Relaxed structures from a DFT study of Mn on Ga's site at the threading edge (a-type) dislocation in GaN (P63mc)

They can include metastable forms and reference structures, such as a clean host or a free molecule. Learned potentials proposed many of the starting structures, and made any amorphous part.

The defect in the dipole's cell (Ga339MnN340, charge +2), relaxed in r2SCAN:
680
Lattice="27.1054 0 -0.0001 1.511 27.6512 -0.0001 0 0 10.3674" pbc="T T T"
Ga 22.861 1.603 0
Ga 12.818 1.77 -0.001
Ga 26.248 1.752 0.001
Ga 2.556 1.932 0.002
Ga 9.425 1.945 0.001
Ga 5.995 2.115 0
Ga 4.124 4.726 0.006
Ga 7.864 4.745 0.005
Ga 1.946 7.351 0.002
Ga 10.043 7.403 0.001
Ga 21.075 9.761 -0.001
Ga 24.168 9.841 0.001
Ga 27.194 10.044 0.002
Ga 11.898 10.134 0
Ga 3.008 10.383 0
Ga 19.519 12.526 0.001
Ga 22.584 12.549 0.002
Ga 25.59 12.761 0.001
Ga 1.442 13.063 0
Ga 10.53 13.132 -0.001
Ga 4.45 13.278 0.001
Ga 7.517 13.299 0.001
Ga 21.043 15.23 0.002
Ga 24.022 15.456 0.005
Ga 26.98 15.772 0.003
Ga 12.083 15.868 -0.001
Ga 2.894 15.982 0.003
Ga 9.049 16.024 0.001
Ga 5.969 16.066 0.001
Ga 22.42 18.095 0.009
Ga 16.737 18.418 -0.001
Ga 25.328 18.48 0.016
Ga 13.704 18.61 0.001
Ga 1.268 18.689 0.007
Ga 4.376 18.803 0.003
Ga 7.507 18.822 0.001
Ga 10.626 18.753 0.001
Ga 23.203 21.143 0.027
Ga 26.499 21.342 0.005
Ga 2.654 21.495 0.002
Ga 9.117 21.547 -0.001
Ga 5.891 21.563 0
Ga 21.037 23.715 0.012
Ga 17.521 23.91 0.007
Ga 24.549 23.919 0.012
Ga 14.138 24.085 0.001
Ga 27.951 24.106 0.004
Ga 4.198 24.246 0.001
Ga 10.806 24.231 -0.001
Ga 7.506 24.287 0
Ga 19.345 26.499 0.001
Ga 22.722 26.5 0.002
Ga 15.937 26.667 0.001
Ga 26.142 26.667 0.004
Ga 2.444 26.844 0.002
Ga 12.55 26.842 0
Ga 5.835 26.993 0
Ga 9.174 26.992 0
N 17.975 9.805 1.943
N 21.08 9.767 1.943
N 24.176 9.848 1.944
N 14.903 9.95 1.945
N 11.874 10.146 1.946
N 27.215 10.052 1.945
N 3.036 10.381 1.93
N 8.942 10.425 1.93
N 5.988 10.661 1.907
N 19.526 12.541 1.935
N 22.58 12.56 1.935
N 16.503 12.696 1.938
N 25.582 12.775 1.94
N 13.51 12.917 1.943
N 1.435 13.072 1.939
N 10.534 13.141 1.938
N 4.436 13.303 1.932
N 7.528 13.324 1.931
N 21.046 15.246 1.92
N 18.05 15.409 1.925
N 24.015 15.475 1.935
N 15.09 15.686 1.942
N 26.969 15.789 1.944
N 12.092 15.885 1.941
N 2.882 15.998 1.94
N 9.06 16.039 1.939
N 5.969 16.077 1.94
N 19.625 18.027 1.915
N 22.456 18.13 1.912
N 16.718 18.438 1.939
N 25.347 18.504 1.949
N 13.694 18.626 1.943
N 1.276 18.701 1.946
N 4.379 18.807 1.946
N 7.511 18.827 1.945
N 10.627 18.763 1.944
N 18.649 21.211 1.923
N 15.501 21.307 1.941
N 12.316 21.454 1.949
N 19.522 1.53 1.964
N 16.191 1.589 1.965
N 22.859 1.573 1.965
N 12.814 1.749 1.964
N 26.251 1.724 1.965
N 2.562 1.911 1.969
N 9.419 1.929 1.969
N 5.994 2.09 1.977
N 17.881 4.275 1.958
N 21.166 4.261 1.958
N 24.475 4.332 1.96
N 14.583 4.37 1.96
N 0.734 4.492 1.965
N 11.238 4.536 1.964
N 4.171 4.71 1.977
N 7.815 4.731 1.978
N 19.524 7.002 1.951
N 22.737 7.023 1.952
N 16.319 7.069 1.952
N 25.962 7.139 1.955
N 13.114 7.211 1.955
N 2.103 7.358 1.961
N 9.882 7.413 1.961
N 5.214 7.801 1.967
N 6.779 7.813 1.968
N 23.325 21.132 1.954
N 26.545 21.342 1.951
N 2.669 21.487 1.953
N 9.113 21.542 1.951
N 5.896 21.556 1.952
N 21.031 23.654 1.989
N 17.512 23.9 1.97
N 24.548 23.884 1.975
N 14.134 24.067 1.961
N 27.954 24.081 1.964
N 4.198 24.226 1.961
N 10.806 24.216 1.96
N 7.506 24.272 1.96
N 19.351 26.465 1.972
N 22.717 26.462 1.972
N 15.936 26.644 1.965
N 26.139 26.632 1.967
N 2.443 26.815 1.965
N 12.551 26.819 1.964
N 5.831 26.97 1.967
N 9.178 26.972 1.967
Mn 19.647 19.782 2.544
Ga 17.85 0.679 2.592
Ga 21.194 0.675 2.592
Ga 14.469 0.833 2.592
Ga 24.585 0.821 2.594
Ga 0.888 1 2.595
Ga 11.083 1.007 2.593
Ga 4.308 1.169 2.593
Ga 7.68 1.172 2.592
Ga 16.217 3.438 2.591
Ga 19.521 3.38 2.591
Ga 22.831 3.42 2.591
Ga 12.881 3.588 2.592
Ga 26.185 3.56 2.593
Ga 2.482 3.747 2.597
Ga 9.499 3.768 2.596
Ga 5.995 3.961 2.599
Ga 17.907 6.118 2.59
Ga 21.136 6.101 2.591
Ga 14.684 6.213 2.59
Ga 24.376 6.17 2.591
Ga 0.53 6.325 2.588
Ga 11.448 6.374 2.586
Ga 3.825 6.528 2.589
Ga 8.169 6.551 2.589
Ga 19.519 8.838 2.592
Ga 16.399 8.909 2.592
Ga 22.653 8.858 2.593
Ga 25.761 8.973 2.595
Ga 13.322 9.055 2.593
Ga 1.701 9.186 2.597
Ga 10.293 9.249 2.595
Ga 4.611 9.562 2.579
Ga 7.379 9.58 2.578
Ga 17.976 11.633 2.592
Ga 21.06 11.591 2.592
Ga 24.139 11.675 2.594
Ga 14.942 11.792 2.591
Ga 27.153 11.896 2.593
Ga 11.947 12 2.591
Ga 3.007 12.209 2.591
Ga 8.975 12.253 2.59
Ga 5.988 12.425 2.59
Ga 19.51 14.348 2.591
Ga 22.59 14.366 2.594
Ga 16.493 14.523 2.589
Ga 25.584 14.607 2.593
Ga 13.524 14.767 2.589
Ga 1.436 14.906 2.593
Ga 10.531 14.977 2.59
Ga 4.445 15.112 2.594
Ga 7.508 15.133 2.593
Ga 21.074 17.016 2.592
Ga 18.048 17.209 2.595
Ga 24.01 17.292 2.598
Ga 15.131 17.532 2.589
Ga 26.932 17.626 2.598
Ga 12.117 17.724 2.59
Ga 2.858 17.823 2.594
Ga 5.951 17.9 2.592
Ga 9.053 17.864 2.591
Ga 16.966 20.27 2.599
Ga 25.042 20.319 2.596
Ga 13.852 20.46 2.584
Ga 28.211 20.525 2.588
Ga 4.304 20.635 2.589
Ga 10.688 20.594 2.587
Ga 7.502 20.657 2.588
Ga 22.895 22.932 2.611
Ga 19.179 22.966 2.6
Ga 15.759 23.134 2.586
Ga 26.319 23.161 2.594
Ga 2.564 23.316 2.591
Ga 12.429 23.286 2.587
Ga 5.864 23.388 2.59
Ga 9.142 23.376 2.589
Ga 21.035 25.561 2.594
Ga 17.594 25.736 2.591
Ga 24.472 25.728 2.594
Ga 14.202 25.904 2.59
Ga 27.887 25.914 2.593
Ga 4.168 26.064 2.592
Ga 7.505 26.113 2.591
Ga 10.834 26.056 2.59
Ga 22.06 19.877 2.662
N 19.736 19.762 4.302
N 17.909 6.124 4.544
N 21.131 6.109 4.544
N 14.7 6.215 4.543
N 24.358 6.178 4.544
N 0.468 6.32 4.54
N 11.513 6.363 4.54
N 3.631 6.503 4.534
N 8.367 6.525 4.534
N 19.516 8.835 4.536
N 16.398 8.9 4.536
N 22.649 8.855 4.536
N 13.33 9.037 4.535
N 25.754 8.962 4.536
N 1.682 9.164 4.535
N 10.316 9.223 4.536
N 4.564 9.559 4.505
N 7.432 9.579 4.505
N 17.966 11.62 4.531
N 21.06 11.583 4.531
N 24.149 11.662 4.532
N 14.929 11.772 4.532
N 27.17 11.873 4.534
N 11.936 11.976 4.535
N 3.013 12.194 4.524
N 8.972 12.239 4.524
N 5.99 12.396 4.512
N 19.5 14.335 4.522
N 22.596 14.356 4.525
N 16.478 14.504 4.527
N 25.605 14.581 4.53
N 13.511 14.743 4.534
N 1.45 14.888 4.532
N 10.52 14.96 4.532
N 4.453 15.093 4.528
N 7.501 15.114 4.528
N 21.052 17.005 4.504
N 18.04 17.194 4.519
N 24.025 17.255 4.525
N 15.131 17.514 4.533
N 26.935 17.609 4.54
N 12.112 17.709 4.536
N 2.861 17.811 4.537
N 5.95 17.892 4.536
N 9.047 17.853 4.535
N 22.205 19.838 4.546
N 25.062 20.325 4.549
N 13.857 20.457 4.543
N 28.218 20.528 4.545
N 4.305 20.639 4.544
N 10.688 20.594 4.543
N 7.501 20.66 4.543
N 17.847 0.696 4.559
N 21.196 0.696 4.559
N 14.468 0.857 4.556
N 24.588 0.856 4.557
N 0.892 1.038 4.558
N 11.08 1.038 4.557
N 4.314 1.21 4.564
N 7.674 1.21 4.563
N 19.519 3.395 4.552
N 22.831 3.441 4.552
N 16.215 3.454 4.552
N 12.883 3.607 4.553
N 26.183 3.586 4.554
N 2.481 3.777 4.563
N 9.502 3.793 4.563
N 5.996 4.032 4.578
N 16.986 20.27 4.553
N 19.182 22.942 4.567
N 22.891 22.962 4.579
N 15.763 23.145 4.556
N 26.316 23.187 4.562
N 2.563 23.339 4.554
N 12.43 23.302 4.552
N 5.864 23.406 4.551
N 9.142 23.392 4.55
N 21.033 25.568 4.571
N 17.598 25.751 4.559
N 24.474 25.764 4.56
N 14.2 25.932 4.555
N 27.889 25.951 4.557
N 4.173 26.098 4.557
N 7.505 26.14 4.556
N 10.83 26.085 4.556
Ga 19.615 18.043 5.137
Ga 18.691 21.134 5.131
Ga 16.188 1.613 5.182
Ga 19.521 1.553 5.183
Ga 22.861 1.602 5.183
Ga 12.817 1.772 5.183
Ga 26.25 1.754 5.184
Ga 2.558 1.936 5.184
Ga 9.423 1.95 5.183
Ga 5.995 2.115 5.184
Ga 17.881 4.29 5.18
Ga 21.163 4.277 5.181
Ga 24.466 4.349 5.181
Ga 14.591 4.383 5.179
Ga 0.713 4.502 5.182
Ga 11.26 4.54 5.181
Ga 4.132 4.716 5.194
Ga 7.855 4.735 5.194
Ga 19.522 7.006 5.18
Ga 22.723 7.028 5.18
Ga 16.331 7.069 5.179
Ga 25.917 7.14 5.18
Ga 13.161 7.207 5.178
Ga 1.947 7.348 5.182
Ga 10.043 7.401 5.181
Ga 4.798 7.807 5.173
Ga 7.197 7.827 5.173
Ga 17.972 9.795 5.182
Ga 21.076 9.76 5.183
Ga 24.171 9.839 5.185
Ga 14.906 9.936 5.182
Ga 27.2 10.04 5.186
Ga 11.894 10.132 5.184
Ga 3.006 10.392 5.185
Ga 8.978 10.436 5.184
Ga 5.991 10.629 5.183
Ga 19.519 12.524 5.183
Ga 22.585 12.547 5.186
Ga 16.489 12.675 5.182
Ga 25.596 12.753 5.184
Ga 13.499 12.895 5.181
Ga 1.445 13.062 5.183
Ga 10.528 13.131 5.182
Ga 4.449 13.287 5.186
Ga 7.519 13.309 5.186
Ga 21.042 15.233 5.182
Ga 18.036 15.384 5.184
Ga 24.035 15.444 5.185
Ga 15.074 15.66 5.179
Ga 26.984 15.768 5.184
Ga 12.078 15.867 5.183
Ga 2.895 15.984 5.186
Ga 9.049 16.026 5.185
Ga 5.97 16.068 5.185
Ga 22.454 18.097 5.179
Ga 16.709 18.415 5.177
Ga 25.345 18.485 5.183
Ga 13.687 18.611 5.183
Ga 1.28 18.692 5.188
Ga 4.381 18.804 5.186
Ga 7.507 18.824 5.185
Ga 10.619 18.754 5.184
Ga 23.361 21.15 5.187
Ga 15.491 21.313 5.187
Ga 26.569 21.355 5.185
Ga 2.677 21.499 5.185
Ga 9.11 21.549 5.183
Ga 12.31 21.459 5.183
Ga 5.897 21.565 5.184
Ga 21.045 23.688 5.195
Ga 17.507 23.916 5.185
Ga 24.562 23.931 5.192
Ga 14.128 24.095 5.183
Ga 27.962 24.117 5.187
Ga 10.801 24.236 5.183
Ga 4.202 24.251 5.184
Ga 7.505 24.29 5.183
Ga 19.346 26.493 5.183
Ga 22.722 26.495 5.185
Ga 15.934 26.671 5.185
Ga 26.145 26.672 5.187
Ga 2.448 26.849 5.186
Ga 12.547 26.847 5.184
Ga 5.836 26.996 5.184
Ga 9.174 26.995 5.183
N 19.521 1.528 7.147
N 16.192 1.586 7.148
N 22.858 1.572 7.149
N 12.816 1.747 7.148
N 26.252 1.725 7.149
N 17.881 4.275 7.142
N 21.165 4.26 7.142
N 24.475 4.332 7.144
N 14.584 4.37 7.144
N 0.734 4.494 7.149
N 11.239 4.537 7.15
N 19.524 7.003 7.135
N 22.737 7.024 7.136
N 16.319 7.07 7.136
N 25.962 7.14 7.137
N 13.114 7.212 7.138
N 2.103 7.36 7.135
N 9.882 7.415 7.135
N 5.208 7.799 7.12
N 6.785 7.811 7.12
N 17.975 9.807 7.127
N 21.079 9.768 7.127
N 24.175 9.85 7.127
N 14.903 9.952 7.129
N 11.874 10.146 7.128
N 27.216 10.051 7.128
N 3.037 10.38 7.111
N 8.942 10.424 7.11
N 5.988 10.658 7.096
N 19.526 12.544 7.118
N 22.577 12.567 7.119
N 16.504 12.7 7.123
N 25.583 12.772 7.124
N 13.51 12.918 7.126
N 1.435 13.071 7.122
N 10.534 13.141 7.121
N 4.437 13.301 7.116
N 7.527 13.322 7.116
N 21.038 15.263 7.102
N 18.054 15.421 7.118
N 24.019 15.467 7.119
N 15.09 15.687 7.124
N 26.969 15.787 7.127
N 12.092 15.885 7.125
N 2.883 15.997 7.124
N 9.06 16.038 7.124
N 5.97 16.076 7.124
N 19.601 18.09 7.063
N 22.468 18.099 7.105
N 16.708 18.442 7.122
N 25.351 18.503 7.129
N 13.692 18.627 7.127
N 1.28 18.703 7.13
N 4.381 18.807 7.13
N 7.511 18.827 7.129
N 10.626 18.763 7.128
N 18.647 21.137 7.088
N 23.433 21.172 7.142
N 15.493 21.31 7.142
N 26.581 21.351 7.143
N 2.68 21.489 7.139
N 9.113 21.542 7.136
N 12.315 21.453 7.137
N 5.899 21.556 7.137
N 14.133 24.068 7.144
N 27.96 24.086 7.148
N 4.2 24.228 7.145
N 10.806 24.216 7.144
N 7.507 24.273 7.144
N 15.94 26.636 7.149
N 2.445 26.817 7.149
N 12.552 26.819 7.147
N 2.562 1.911 7.151
N 9.42 1.928 7.151
N 5.995 2.09 7.16
N 4.171 4.708 7.163
N 7.815 4.729 7.163
N 21.034 23.632 7.17
N 17.515 23.879 7.151
N 24.558 23.897 7.159
N 19.351 26.458 7.154
N 22.715 26.458 7.156
N 26.141 26.635 7.151
N 5.832 26.971 7.151
N 9.179 26.972 7.15
Ga 19.833 19.846 7.723
Ga 22.246 19.865 7.733
Ga 17.85 0.675 7.775
Ga 21.193 0.673 7.775
Ga 14.472 0.828 7.776
Ga 24.585 0.823 7.778
Ga 0.888 1 7.779
Ga 11.084 1.005 7.778
Ga 4.308 1.169 7.778
Ga 7.68 1.172 7.777
Ga 16.217 3.436 7.774
Ga 19.52 3.378 7.775
Ga 22.83 3.42 7.775
Ga 12.883 3.586 7.777
Ga 26.184 3.561 7.778
Ga 2.479 3.743 7.786
Ga 9.503 3.763 7.785
Ga 5.995 3.959 7.792
Ga 17.907 6.118 7.774
Ga 21.135 6.101 7.774
Ga 14.684 6.213 7.774
Ga 24.375 6.17 7.775
Ga 0.527 6.325 7.778
Ga 11.452 6.374 7.777
Ga 3.798 6.512 7.791
Ga 8.196 6.536 7.791
Ga 19.519 8.839 7.776
Ga 16.399 8.909 7.776
Ga 22.652 8.859 7.777
Ga 25.76 8.974 7.78
Ga 13.323 9.056 7.778
Ga 1.699 9.187 7.786
Ga 10.294 9.25 7.784
Ga 4.606 9.576 7.793
Ga 7.384 9.595 7.792
Ga 17.976 11.634 7.776
Ga 21.059 11.592 7.776
Ga 24.137 11.678 7.778
Ga 14.943 11.795 7.775
Ga 27.154 11.895 7.778
Ga 11.948 12.001 7.775
Ga 3.005 12.21 7.78
Ga 8.976 12.254 7.779
Ga 5.988 12.426 7.783
Ga 19.51 14.35 7.775
Ga 22.583 14.374 7.776
Ga 16.495 14.53 7.773
Ga 25.587 14.601 7.777
Ga 13.525 14.767 7.772
Ga 1.437 14.905 7.777
Ga 10.532 14.977 7.775
Ga 4.446 15.111 7.779
Ga 7.508 15.132 7.778
Ga 21.039 17.035 7.761
Ga 18.052 17.232 7.76
Ga 24.029 17.273 7.78
Ga 15.13 17.532 7.772
Ga 26.938 17.624 7.777
Ga 12.116 17.723 7.773
Ga 2.861 17.821 7.778
Ga 5.953 17.899 7.776
Ga 9.053 17.864 7.775
Ga 16.972 20.267 7.764
Ga 25.101 20.32 7.789
Ga 1.124 20.525 7.779
Ga 13.851 20.458 7.774
Ga 4.31 20.635 7.775
Ga 10.689 20.594 7.773
Ga 7.504 20.656 7.774
Ga 19.169 22.934 7.762
Ga 22.909 22.949 7.789
Ga 15.755 23.135 7.773
Ga 26.325 23.169 7.777
Ga 2.566 23.318 7.775
Ga 12.428 23.286 7.772
Ga 5.866 23.389 7.774
Ga 9.143 23.377 7.773
Ga 21.033 25.553 7.773
Ga 17.599 25.723 7.774
Ga 24.475 25.734 7.779
Ga 14.202 25.903 7.775
Ga 27.889 25.917 7.778
Ga 4.169 26.065 7.776
Ga 7.506 26.113 7.775
Ga 10.835 26.056 7.775
N 17.846 0.699 9.742
N 21.197 0.698 9.742
N 14.469 0.854 9.739
N 24.586 0.852 9.741
N 0.889 1.032 9.743
N 11.082 1.032 9.742
N 4.314 1.206 9.748
N 7.675 1.207 9.747
N 19.519 3.395 9.735
N 22.831 3.441 9.736
N 16.215 3.454 9.735
N 12.885 3.605 9.737
N 26.18 3.584 9.738
N 2.474 3.767 9.748
N 9.508 3.783 9.748
N 17.91 6.124 9.727
N 21.13 6.11 9.727
N 14.705 6.215 9.726
N 24.354 6.178 9.727
N 0.456 6.322 9.727
N 11.527 6.366 9.726
N 3.571 6.493 9.713
N 8.429 6.515 9.713
N 19.516 8.836 9.72
N 16.4 8.901 9.719
N 22.647 8.856 9.72
N 13.337 9.04 9.72
N 25.748 8.964 9.719
N 1.669 9.166 9.72
N 10.329 9.225 9.72
N 4.542 9.541 9.695
N 7.451 9.559 9.695
N 17.967 11.623 9.714
N 21.059 11.585 9.714
N 24.147 11.665 9.715
N 14.935 11.779 9.716
N 27.163 11.879 9.718
N 11.941 11.979 9.719
N 3.006 12.196 9.71
N 8.978 12.239 9.71
N 5.989 12.379 9.701
N 19.502 14.337 9.705
N 22.594 14.358 9.706
N 16.492 14.522 9.711
N 25.593 14.594 9.715
N 13.519 14.748 9.717
N 1.444 14.892 9.716
N 10.524 14.962 9.716
N 4.452 15.089 9.713
N 7.501 15.11 9.712
N 21.045 16.998 9.676
N 18.09 17.241 9.693
N 23.991 17.286 9.707
N 15.156 17.521 9.718
N 26.916 17.615 9.721
N 12.124 17.712 9.721
N 2.853 17.811 9.721
N 5.948 17.891 9.72
N 9.051 17.853 9.72
N 20.237 19.848 9.688
N 21.814 19.864 9.686
N 17.15 20.259 9.724
N 24.92 20.308 9.744
N 13.909 20.454 9.732
N 28.172 20.525 9.736
N 4.291 20.638 9.73
N 10.704 20.593 9.729
N 7.502 20.659 9.728
N 19.213 22.947 9.735
N 15.784 23.137 9.74
N 26.296 23.175 9.744
N 2.555 23.334 9.738
N 12.439 23.297 9.736
N 5.862 23.404 9.735
N 9.144 23.39 9.734
N 17.604 25.745 9.741
N 24.467 25.755 9.747
N 14.206 25.924 9.74
N 27.884 25.942 9.742
N 4.171 26.094 9.741
N 7.505 26.136 9.739
N 10.832 26.081 9.74
N 5.996 4.028 9.764
N 22.854 22.956 9.758
N 21.032 25.582 9.75
Ga 4.882 7.721 10.283
Ga 7.114 7.738 10.284
Ga 16.188 1.614 10.366
Ga 19.521 1.555 10.366
Ga 17.881 4.29 10.364
Ga 21.163 4.277 10.364
Ga 24.466 4.35 10.364
Ga 14.592 4.384 10.363
Ga 0.711 4.504 10.364
Ga 11.262 4.543 10.362
Ga 19.522 7.007 10.364
Ga 22.721 7.029 10.364
Ga 16.333 7.071 10.363
Ga 25.912 7.141 10.364
Ga 13.166 7.209 10.361
Ga 17.973 9.797 10.366
Ga 14.91 9.94 10.365
Ga 8.974 10.425 10.366
Ga 5.99 10.59 10.357
Ga 16.495 12.684 10.365
Ga 13.503 12.898 10.365
Ga 18.053 15.404 10.362
Ga 15.08 15.664 10.366
Ga 19.654 18.061 10.359
Ga 18.847 21.145 10.358
Ga 15.572 21.299 10.36
Ga 12.336 21.454 10.365
